Relaxed structures: K4ZnSb2

Biaxial strain was applied to K4ZnSb2 in the (10-10) plane. Positive strain is tensile. Indices refer to the conventional cell of the ordered crystal (R-3m). The atoms and the rest of the lattice relaxed, so that the only stress is the imposed one.

K4ZnSb2 (R-3m), relaxed in rev-vdW-DF2+U (VASP):
{"group": "R-3m", "cell": {"a": 5.962, "c": 28.795}, "sites": [["K", "6c", 0, 0, 0.2088], ["K", "6c", 0, 0, 0.3815], ["Sb", "6c", 0, 0, 0.0866], ["Zn", "3a", 0, 0, 0]]}

K4ZnSb2 (R-3m), relaxed in vdW-DF2 (VASP):
{"group": "R-3m", "cell": {"a": 6.081, "c": 29.558}, "sites": [["K", "6c", 0, 0, 0.2084], ["K", "6c", 0, 0, 0.3836], ["Sb", "6c", 0, 0, 0.0871], ["Zn", "3a", 0, 0, 0]]}

K4ZnSb2 (R-3m), relaxed in r2SCAN+D4 (our DFT code):
{"group": "R-3m", "cell": {"a": 5.974, "c": 28.735}, "sites": [["K", "6c", 0, 0, 0.2085], ["K", "6c", 0, 0, 0.3806], ["Sb", "6c", 0, 0, 0.0859], ["Zn", "3a", 0, 0, 0]]}

K4ZnSb2 (R-3m), relaxed in vdW-DF-cx (SIESTA):
{"group": "R-3m", "cell": {"a": 5.943, "c": 28.876}, "sites": [["K", "6c", 0, 0, 0.2091], ["K", "6c", 0, 0, 0.3801], ["Sb", "6c", 0, 0, 0.087], ["Zn", "3a", 0, 0, 0]]}

K4ZnSb2 (R-3m), -2% biaxial strain in the (10-10) plane, relaxed in r2SCAN (our DFT code):
{"group": "C2/m", "cell": {"a": 10.531, "b": 5.881, "c": 9.977, "beta": 109.37}, "sites": [["K", "4i", 0.1139, 0.5, 0.8566], ["K", "4i", 0.2031, 0, 0.6278], ["Sb", "4i", 0.0942, 0, 0.2607], ["Zn", "2a", 0, 0, 0]]}

K4ZnSb2 (R-3m), -2% biaxial strain in the (10-10) plane, relaxed in PBEsol (our DFT code):
{"group": "C2/m", "cell": {"a": 10.421, "b": 5.82, "c": 9.889, "beta": 109.29}, "sites": [["K", "4i", 0.1121, 0.5, 0.8549], ["K", "4i", 0.2024, 0, 0.6287], ["Sb", "4i", 0.0961, 0, 0.2625], ["Zn", "2a", 0, 0, 0]]}

K4ZnSb2 (R-3m), -2% biaxial strain in the (10-10) plane, relaxed in r2SCAN+D4 (our DFT code):
{"group": "C2/m", "cell": {"a": 10.482, "b": 5.854, "c": 9.948, "beta": 109.37}, "sites": [["K", "4i", 0.1147, 0.5, 0.8577], ["K", "4i", 0.2032, 0, 0.6278], ["Sb", "4i", 0.094, 0, 0.2611], ["Zn", "2a", 0, 0, 0]]}

K4ZnSb2 (R-3m), -2% biaxial strain in the (10-10) plane, relaxed in HSE06 (our DFT code):
{"group": "C2/m", "cell": {"a": 10.582, "b": 5.919, "c": 10.042, "beta": 109.71}, "sites": [["K", "4i", 0.1111, 0.5, 0.8458], ["K", "4i", 0.2044, 0, 0.6281], ["Sb", "4i", 0.0931, 0, 0.2616], ["Zn", "2a", 0, 0, 0]]}

K4ZnSb2 (R-3m), -2% biaxial strain in the (10-10) plane, relaxed in vdW-DF-cx (SIESTA):
{"group": "C2/m", "cell": {"a": 10.424, "b": 5.824, "c": 10.027, "beta": 109.87}, "sites": [["K", "4i", 0.1171, 0.5, 0.8583], ["K", "4i", 0.2045, 0, 0.6294], ["Sb", "4i", 0.0928, 0, 0.2646], ["Zn", "2a", 0, 0, 0]]}

K4ZnSb2 (R-3m), -1% biaxial strain in the (10-10) plane, relaxed in r2SCAN (our DFT code):
{"group": "C2/m", "cell": {"a": 10.456, "b": 5.941, "c": 10.114, "beta": 109.89}, "sites": [["K", "4i", 0.1182, 0.5, 0.8569], ["K", "4i", 0.2071, 0, 0.6265], ["Sb", "4i", 0.0879, 0, 0.2591], ["Zn", "2a", 0, 0, 0]]}

K4ZnSb2 (R-3m), -1% biaxial strain in the (10-10) plane, relaxed in PBEsol (our DFT code):
{"group": "C2/m", "cell": {"a": 10.346, "b": 5.879, "c": 10.034, "beta": 109.95}, "sites": [["K", "4i", 0.118, 0.5, 0.8551], ["K", "4i", 0.2077, 0, 0.6273], ["Sb", "4i", 0.088, 0, 0.261], ["Zn", "2a", 0, 0, 0]]}

K4ZnSb2 (R-3m), -1% biaxial strain in the (10-10) plane, relaxed in r2SCAN+D4 (our DFT code):
{"group": "C2/m", "cell": {"a": 10.408, "b": 5.914, "c": 10.079, "beta": 109.8}, "sites": [["K", "4i", 0.1183, 0.5, 0.8579], ["K", "4i", 0.2068, 0, 0.6264], ["Sb", "4i", 0.0885, 0, 0.2595], ["Zn", "2a", 0, 0, 0]]}

K4ZnSb2 (R-3m), -1% biaxial strain in the (10-10) plane, relaxed in HSE06 (our DFT code):
{"group": "C2/m", "cell": {"a": 10.519, "b": 5.98, "c": 10.166, "beta": 110.02}, "sites": [["K", "4i", 0.1145, 0.5, 0.8458], ["K", "4i", 0.2074, 0, 0.6269], ["Sb", "4i", 0.0881, 0, 0.2599], ["Zn", "2a", 0, 0, 0]]}

K4ZnSb2 (R-3m), -1% biaxial strain in the (10-10) plane, relaxed in vdW-DF-cx (SIESTA):
{"group": "C2/m", "cell": {"a": 10.352, "b": 5.883, "c": 10.131, "beta": 109.85}, "sites": [["K", "4i", 0.1194, 0.5, 0.8593], ["K", "4i", 0.2075, 0, 0.6282], ["Sb", "4i", 0.0889, 0, 0.2627], ["Zn", "2a", 0, 0, 0]]}

K4ZnSb2 (R-3m), +1% biaxial strain in the (10-10) plane, relaxed in r2SCAN (our DFT code):
{"group": "C2/m", "cell": {"a": 10.34, "b": 6.061, "c": 10.307, "beta": 109.72}, "sites": [["K", "4i", 0.1197, 0.5, 0.8573], ["K", "4i", 0.2098, 0, 0.6248], ["Sb", "4i", 0.0838, 0, 0.2555], ["Zn", "2a", 0, 0, 0]]}

K4ZnSb2 (R-3m), +1% biaxial strain in the (10-10) plane, relaxed in PBEsol (our DFT code):
{"group": "C2/m", "cell": {"a": 10.23, "b": 5.998, "c": 10.213, "beta": 109.59}, "sites": [["K", "4i", 0.1186, 0.5, 0.8555], ["K", "4i", 0.2098, 0, 0.6256], ["Sb", "4i", 0.085, 0, 0.2573], ["Zn", "2a", 0, 0, 0]]}

K4ZnSb2 (R-3m), +1% biaxial strain in the (10-10) plane, relaxed in r2SCAN+D4 (our DFT code):
{"group": "C2/m", "cell": {"a": 10.29, "b": 6.033, "c": 10.276, "beta": 109.7}, "sites": [["K", "4i", 0.12, 0.5, 0.8584], ["K", "4i", 0.2099, 0, 0.6246], ["Sb", "4i", 0.0838, 0, 0.2559], ["Zn", "2a", 0, 0, 0]]}

K4ZnSb2 (R-3m), +1% biaxial strain in the (10-10) plane, relaxed in HSE06 (our DFT code):
{"group": "C2/m", "cell": {"a": 10.409, "b": 6.1, "c": 10.349, "beta": 109.68}, "sites": [["K", "4i", 0.1159, 0.5, 0.8462], ["K", "4i", 0.2098, 0, 0.6254], ["Sb", "4i", 0.0842, 0, 0.2564], ["Zn", "2a", 0, 0, 0]]}

K4ZnSb2 (R-3m), +1% biaxial strain in the (10-10) plane, relaxed in vdW-DF-cx (SIESTA):
{"group": "C2/m", "cell": {"a": 10.231, "b": 6.002, "c": 10.3, "beta": 109.3}, "sites": [["K", "4i", 0.1199, 0.5, 0.8606], ["K", "4i", 0.2103, 0, 0.6269], ["Sb", "4i", 0.0859, 0, 0.259], ["Zn", "2a", 0, 0, 0]]}

K4ZnSb2 (R-3m), +2% biaxial strain in the (10-10) plane, relaxed in r2SCAN (our DFT code):
{"group": "C2/m", "cell": {"a": 10.288, "b": 6.121, "c": 10.398, "beta": 109.54}, "sites": [["K", "4i", 0.12, 0.5, 0.8575], ["K", "4i", 0.2109, 0, 0.6245], ["Sb", "4i", 0.0822, 0, 0.2537], ["Zn", "2a", 0, 0, 0]]}

K4ZnSb2 (R-3m), +2% biaxial strain in the (10-10) plane, relaxed in PBEsol (our DFT code):
{"group": "C2/m", "cell": {"a": 10.178, "b": 6.057, "c": 10.299, "beta": 109.35}, "sites": [["K", "4i", 0.1187, 0.5, 0.8557], ["K", "4i", 0.2108, 0, 0.6253], ["Sb", "4i", 0.0836, 0, 0.2555], ["Zn", "2a", 0, 0, 0]]}

K4ZnSb2 (R-3m), +2% biaxial strain in the (10-10) plane, relaxed in rev-vdW-DF2+U (VASP):
{"group": "C2/m", "cell": {"a": 10.218, "b": 6.081, "c": 10.376, "beta": 109.34}, "sites": [["K", "4i", 0.1189, 0.5, 0.8558], ["K", "4i", 0.2112, 0, 0.625], ["Sb", "4i", 0.0834, 0, 0.2563], ["Zn", "2a", 0, 0, 0]]}

K4ZnSb2 (R-3m), +2% biaxial strain in the (10-10) plane, relaxed in vdW-DF2 (VASP):
{"group": "C2/m", "cell": {"a": 10.427, "b": 6.203, "c": 10.64, "beta": 109.18}, "sites": [["K", "4i", 0.1167, 0.5, 0.8488], ["K", "4i", 0.2107, 0, 0.624], ["Sb", "4i", 0.0841, 0, 0.2581], ["Zn", "2a", 0, 0, 0]]}

K4ZnSb2 (R-3m), +2% biaxial strain in the (10-10) plane, relaxed in r2SCAN+D4 (our DFT code):
{"group": "C2/m", "cell": {"a": 10.237, "b": 6.093, "c": 10.367, "beta": 109.53}, "sites": [["K", "4i", 0.1203, 0.5, 0.8586], ["K", "4i", 0.2112, 0, 0.6242], ["Sb", "4i", 0.0821, 0, 0.2541], ["Zn", "2a", 0, 0, 0]]}

K4ZnSb2 (R-3m), +2% biaxial strain in the (10-10) plane, relaxed in HSE06 (our DFT code):
{"group": "C2/m", "cell": {"a": 10.358, "b": 6.161, "c": 10.435, "beta": 109.42}, "sites": [["K", "4i", 0.1161, 0.5, 0.8465], ["K", "4i", 0.2107, 0, 0.6253], ["Sb", "4i", 0.0827, 0, 0.2546], ["Zn", "2a", 0, 0, 0]]}

K4ZnSb2 (R-3m), +2% biaxial strain in the (10-10) plane, relaxed in vdW-DF-cx (SIESTA):
{"group": "C2/m", "cell": {"a": 10.173, "b": 6.062, "c": 10.38, "beta": 108.95}, "sites": [["K", "4i", 0.1199, 0.5, 0.8612], ["K", "4i", 0.2117, 0, 0.6267], ["Sb", "4i", 0.0847, 0, 0.2572], ["Zn", "2a", 0, 0, 0]]}

K4ZnSb2 (R-3m), +2% biaxial strain in the (10-10) plane, other dimensions held, relaxed in r2SCAN (our DFT code):
{"group": "C2/m", "cell": {"a": 10.395, "b": 6.121, "c": 10.393, "beta": 109.47}, "sites": [["K", "4i", 0.1191, 0.5, 0.856], ["K", "4i", 0.2101, 0, 0.6249], ["Sb", "4i", 0.0832, 0, 0.2539], ["Zn", "2a", 0, 0, 0]]}

K4ZnSb2 (R-3m), +2% biaxial strain in the (10-10) plane, other dimensions held, relaxed in PBEsol (our DFT code):
{"group": "C2/m", "cell": {"a": 10.286, "b": 6.057, "c": 10.304, "beta": 109.43}, "sites": [["K", "4i", 0.1182, 0.5, 0.8542], ["K", "4i", 0.2101, 0, 0.6257], ["Sb", "4i", 0.0842, 0, 0.2556], ["Zn", "2a", 0, 0, 0]]}

K4ZnSb2 (R-3m), +2% biaxial strain in the (10-10) plane, other dimensions held, relaxed in r2SCAN+D4 (our DFT code):
{"group": "C2/m", "cell": {"a": 10.346, "b": 6.093, "c": 10.361, "beta": 109.44}, "sites": [["K", "4i", 0.1193, 0.5, 0.857], ["K", "4i", 0.2101, 0, 0.6247], ["Sb", "4i", 0.0834, 0, 0.2543], ["Zn", "2a", 0, 0, 0]]}

K4ZnSb2 (R-3m), +2% biaxial strain in the (10-10) plane, other dimensions held, relaxed in HSE06 (our DFT code):
{"group": "C2/m", "cell": {"a": 10.461, "b": 6.161, "c": 10.441, "beta": 109.51}, "sites": [["K", "4i", 0.1154, 0.5, 0.845], ["K", "4i", 0.2099, 0, 0.6256], ["Sb", "4i", 0.0836, 0, 0.2548], ["Zn", "2a", 0, 0, 0]]}

K4ZnSb2 (R-3m), +2% biaxial strain in the (10-10) plane, other dimensions held, relaxed in vdW-DF-cx (SIESTA):
{"group": "C2/m", "cell": {"a": 10.293, "b": 6.062, "c": 10.4, "beta": 109.26}, "sites": [["K", "4i", 0.1193, 0.5, 0.8595], ["K", "4i", 0.2102, 0, 0.6273], ["Sb", "4i", 0.0858, 0, 0.2573], ["Zn", "2a", 0, 0, 0]]}
